Relaxed structures: P6/mmm ThIr5(0001) on R-3m Bi(0001)

3 cells of ThIr5(0001) on 4 of Bi(0001), with [01-10] along [1-210]; the film is strained by −1.1% and −1.1% in the plane and +0.9% along its normal. The learned potential PET-MAD placed the film on the substrate, for up to three pairs of terminations. DFT then relaxed up to 6 Å on each side of the interface, with the rest of the substrate held and the rest of the film rigid, and the same atoms of each slab alone.

The interface (24 Bi, 45 Ir and 9 Th atoms), relaxed in r2SCAN+rVV10:
78
Lattice="9.0474 0 0 -4.5237 7.8353 0 0 0 35.84" pbc="T T F"
Bi -0.006 2.616 6.84
Bi 4.518 2.616 6.84
Bi -2.268 6.534 6.84
Bi 2.256 6.534 6.84
Bi 4.516 0.007 8.441
Bi 9.04 0.007 8.441
Bi 2.254 3.924 8.441
Bi 6.778 3.924 8.441
Bi 2.259 1.305 10.988
Bi 6.783 1.305 10.988
Bi -0.003 5.223 10.988
Bi 4.521 5.223 10.988
Bi 0.013 2.597 12.58
Bi 4.521 2.644 12.599
Bi 2.217 6.532 12.59
Bi -2.279 6.534 12.658
Bi 6.787 1.277 15.506
Bi 2.295 3.899 15.458
Bi 4.126 6.498 15.534
Bi 3.58 0.941 15.57
Bi -0.919 4.169 15.588
Bi 0.778 1.258 16.851
Bi 5.29 3.918 16.875
Bi 0.728 6.489 16.866
Ir 5.254 1.041 18.142
Ir 3.233 2.74 18.128
Ir 0.722 3.624 18.129
Ir 2.774 0.103 18.249
Ir 7.746 0.117 18.152
Ir 7.308 2.724 18.216
Ir -1.31 5.351 18.232
Ir 2.769 5.35 18.181
Ir 5.271 6.257 18.219
Ir 3.776 1.331 20.317
Ir 6.762 1.251 20.305
Ir -0.733 3.913 20.327
Ir 2.239 3.872 20.293
Ir 3.75 6.546 20.32
Ir -2.291 6.505 20.353
Th 0.738 1.288 20.473
Th 5.27 3.911 20.476
Th 0.726 6.515 20.473
Ir 7.624 0.044 22.511
Ir 2.903 0.053 22.503
Ir 5.268 1.179 22.497
Ir 3.105 2.659 22.501
Ir 7.432 2.652 22.489
Ir 0.752 3.783 22.506
Ir -1.417 5.26 22.517
Ir 2.897 5.268 22.482
Ir 5.26 6.404 22.52
Th 0.731 1.293 24.491
Th 5.254 3.905 24.491
Th 0.731 6.517 24.491
Ir 3.741 1.294 24.741
Ir 6.763 1.308 24.74
Ir -0.782 3.906 24.741
Ir 2.24 3.919 24.74
Ir -2.284 6.531 24.74
Ir 3.741 6.518 24.741
Ir 2.777 0.12 26.895
Ir 7.742 0.125 26.875
Ir 5.258 1.038 26.881
Ir 3.219 2.736 26.875
Ir 7.301 2.732 26.895
Ir 0.734 3.65 26.881
Ir -1.305 5.348 26.875
Ir 2.777 5.344 26.895
Ir 5.258 6.262 26.881
Th 0.732 1.296 28.838
Th 5.256 3.907 28.838
Th 0.732 6.519 28.838
Ir 3.756 1.326 29.074
Ir 6.754 1.268 29.075
Ir -0.768 3.938 29.074
Ir 2.23 3.88 29.075
Ir -2.294 6.492 29.075
Ir 3.756 6.55 29.074

The strained slab of P6/mmm ThIr5(0001) alone (45 Ir and 9 Th atoms), relaxed in r2SCAN+rVV10:
54
Lattice="9.0474 0 0 -4.5237 7.8353 0 0 0 24" pbc="T T F"
Ir 7.53 2.599 6.507
Ir 3.002 5.209 6.506
Ir -1.526 7.822 6.509
Ir 7.706 0.059 6.605
Ir 5.293 1.089 6.608
Ir 3.196 2.672 6.609
Ir 0.774 3.704 6.609
Ir -1.352 5.275 6.611
Ir 5.292 6.32 6.606
Th 0.788 1.266 8.502
Th 5.311 3.875 8.509
Th 0.781 6.485 8.502
Ir 3.742 1.21 8.719
Ir 6.837 1.342 8.719
Ir -0.783 3.821 8.719
Ir 2.313 3.961 8.719
Ir 3.738 6.435 8.718
Ir -2.218 6.568 8.72
Ir 2.916 0.035 10.889
Ir 7.67 0.024 10.853
Ir 5.302 1.143 10.852
Ir 3.147 2.636 10.852
Ir 7.439 2.647 10.889
Ir 0.778 3.756 10.851
Ir -1.377 5.248 10.853
Ir 2.915 5.26 10.89
Ir 5.301 6.367 10.853
Th 0.767 1.27 12.837
Th 5.29 3.882 12.837
Th 0.767 6.494 12.837
Ir 3.777 1.271 13.087
Ir 6.799 1.285 13.086
Ir -0.747 3.883 13.087
Ir 2.275 3.897 13.086
Ir -2.248 6.509 13.086
Ir 3.777 6.495 13.087
Ir 2.813 0.098 15.241
Ir 7.778 0.102 15.221
Ir 5.294 1.016 15.227
Ir 3.254 2.714 15.221
Ir 7.336 2.709 15.241
Ir 0.77 3.627 15.227
Ir -1.269 5.325 15.221
Ir 2.813 5.321 15.241
Ir 5.294 6.239 15.227
Th 0.768 1.273 17.183
Th 5.292 3.885 17.183
Th 0.768 6.496 17.183
Ir 6.789 1.245 17.421
Ir 3.791 1.303 17.42
Ir -0.732 3.915 17.42
Ir 2.266 3.857 17.421
Ir -2.258 6.469 17.421
Ir 3.791 6.527 17.42

The interface (24 Bi, 45 Ir and 9 Th atoms), relaxed in r2SCAN+rVV10:
78
Lattice="9.0474 0 0 -4.5237 7.8353 0 0 0 38.4" pbc="T T F"
Bi -0.006 2.616 7.697
Bi 4.518 2.616 7.697
Bi -2.268 6.534 7.697
Bi 2.256 6.534 7.697
Bi 4.516 0.007 9.298
Bi 9.04 0.007 9.298
Bi 2.254 3.924 9.298
Bi 6.778 3.924 9.298
Bi 2.259 1.305 11.845
Bi 6.783 1.305 11.845
Bi -0.003 5.223 11.845
Bi 4.521 5.223 11.845
Bi 4.457 2.648 13.509
Bi 0.044 2.658 13.498
Bi -2.285 6.54 13.479
Bi 2.242 6.465 13.498
Bi 6.779 1.312 15.449
Bi 2.182 3.972 16.2
Bi 2.209 0.576 17.46
Bi -0.691 5.632 17.453
Bi 5.14 5.649 17.459
Bi 4.743 2.496 17.614
Bi -0.352 2.481 17.659
Bi 2.208 6.911 17.661
Ir 0.788 1.22 19.779
Ir 3.635 1.222 19.768
Ir -0.894 4.099 19.773
Ir 5.294 4.092 19.767
Ir 0.534 6.575 19.774
Ir 3.873 6.559 19.779
Th 2.205 3.961 20.145
Th 6.73 1.348 20.411
Th -2.324 6.576 20.477
Ir 2.208 1.506 22.043
Ir -0.103 2.629 22.048
Ir 4.518 2.626 22.022
Ir 0.078 5.189 22.012
Ir 4.332 5.186 22.042
Ir 2.205 6.626 22.048
Ir 4.451 0.032 22.076
Ir 9.003 0.037 22.053
Ir 6.731 3.981 22.076
Ir 0.684 1.338 24.215
Ir 3.729 1.379 24.214
Ir 5.202 3.934 24.214
Ir -0.777 3.997 24.212
Ir 0.682 6.526 24.211
Ir 3.718 6.589 24.215
Th 6.729 1.35 24.332
Th 2.21 3.958 24.3
Th -2.323 6.576 24.37
Ir 2.191 1.614 26.416
Ir -0.289 2.54 26.421
Ir 4.673 2.538 26.42
Ir -2.333 4.226 26.416
Ir 0.149 5.15 26.42
Ir 4.234 5.151 26.421
Ir 2.191 6.838 26.416
Ir -4.374 7.762 26.42
Ir -0.289 7.763 26.421
Th 6.717 1.353 28.529
Th 2.193 3.965 28.529
Th -2.331 6.576 28.529
Ir 0.681 1.357 28.597
Ir 3.692 1.356 28.597
Ir -0.831 3.968 28.597
Ir 5.205 3.969 28.597
Ir 0.681 6.581 28.597
Ir 3.692 6.58 28.597
Ir 4.392 0.02 30.709
Ir 9.032 0.018 30.705
Ir 2.188 1.413 30.71
Ir -0.132 2.631 30.709
Ir 4.508 2.63 30.705
Ir 6.712 4.024 30.71
Ir -0.015 5.242 30.705
Ir 4.392 5.243 30.709
Ir 2.188 6.636 30.71

The strained slab of P6/mmm ThIr5(0001) alone (45 Ir and 9 Th atoms), relaxed in r2SCAN+rVV10:
54
Lattice="9.0474 0 0 -4.5237 7.8353 0 0 0 24" pbc="T T F"
Ir 3.544 1.035 6.589
Ir 0.902 1.685 6.59
Ir -0.979 3.648 6.59
Ir 5.428 4.295 6.59
Ir 3.543 6.26 6.59
Ir 0.903 6.906 6.59
Th 6.768 1.348 6.869
Th 2.248 3.958 6.867
Th -2.28 6.572 6.866
Ir 0.048 0.006 8.619
Ir 4.572 2.617 8.62
Ir 0.048 5.229 8.617
Ir 2.235 1.467 8.866
Ir -0.124 2.604 8.868
Ir -2.289 4.08 8.867
Ir 4.399 5.216 8.867
Ir 2.235 6.691 8.867
Ir -0.125 7.827 8.867
Ir 0.689 1.251 10.951
Ir 3.813 1.438 10.951
Th 6.76 1.353 10.968
Ir 5.212 3.863 10.951
Th 2.237 3.965 10.968
Ir -0.71 4.05 10.951
Ir 0.688 6.474 10.951
Th -2.287 6.577 10.967
Ir 3.814 6.661 10.951
Ir 2.238 1.609 13.141
Ir -0.243 2.534 13.145
Ir 4.72 2.533 13.145
Ir -2.286 4.221 13.141
Ir 0.196 5.145 13.145
Ir 4.281 5.146 13.145
Ir 2.238 6.833 13.141
Ir -4.328 7.756 13.145
Ir -0.243 7.758 13.145
Th 6.763 1.348 15.254
Ir 0.728 1.352 15.322
Ir 3.739 1.351 15.322
Ir -0.785 3.963 15.322
Th 2.24 3.959 15.254
Ir 5.251 3.964 15.322
Th -2.284 6.571 15.254
Ir 0.728 6.576 15.322
Ir 3.739 6.575 15.322
Ir 0.031 0.013 17.43
Ir 4.438 0.015 17.434
Ir 2.235 1.407 17.434
Ir -0.085 2.626 17.434
Ir 4.555 2.625 17.43
Ir -2.289 4.019 17.434
Ir 0.031 5.237 17.43
Ir 4.438 5.238 17.434
Ir 2.235 6.631 17.434
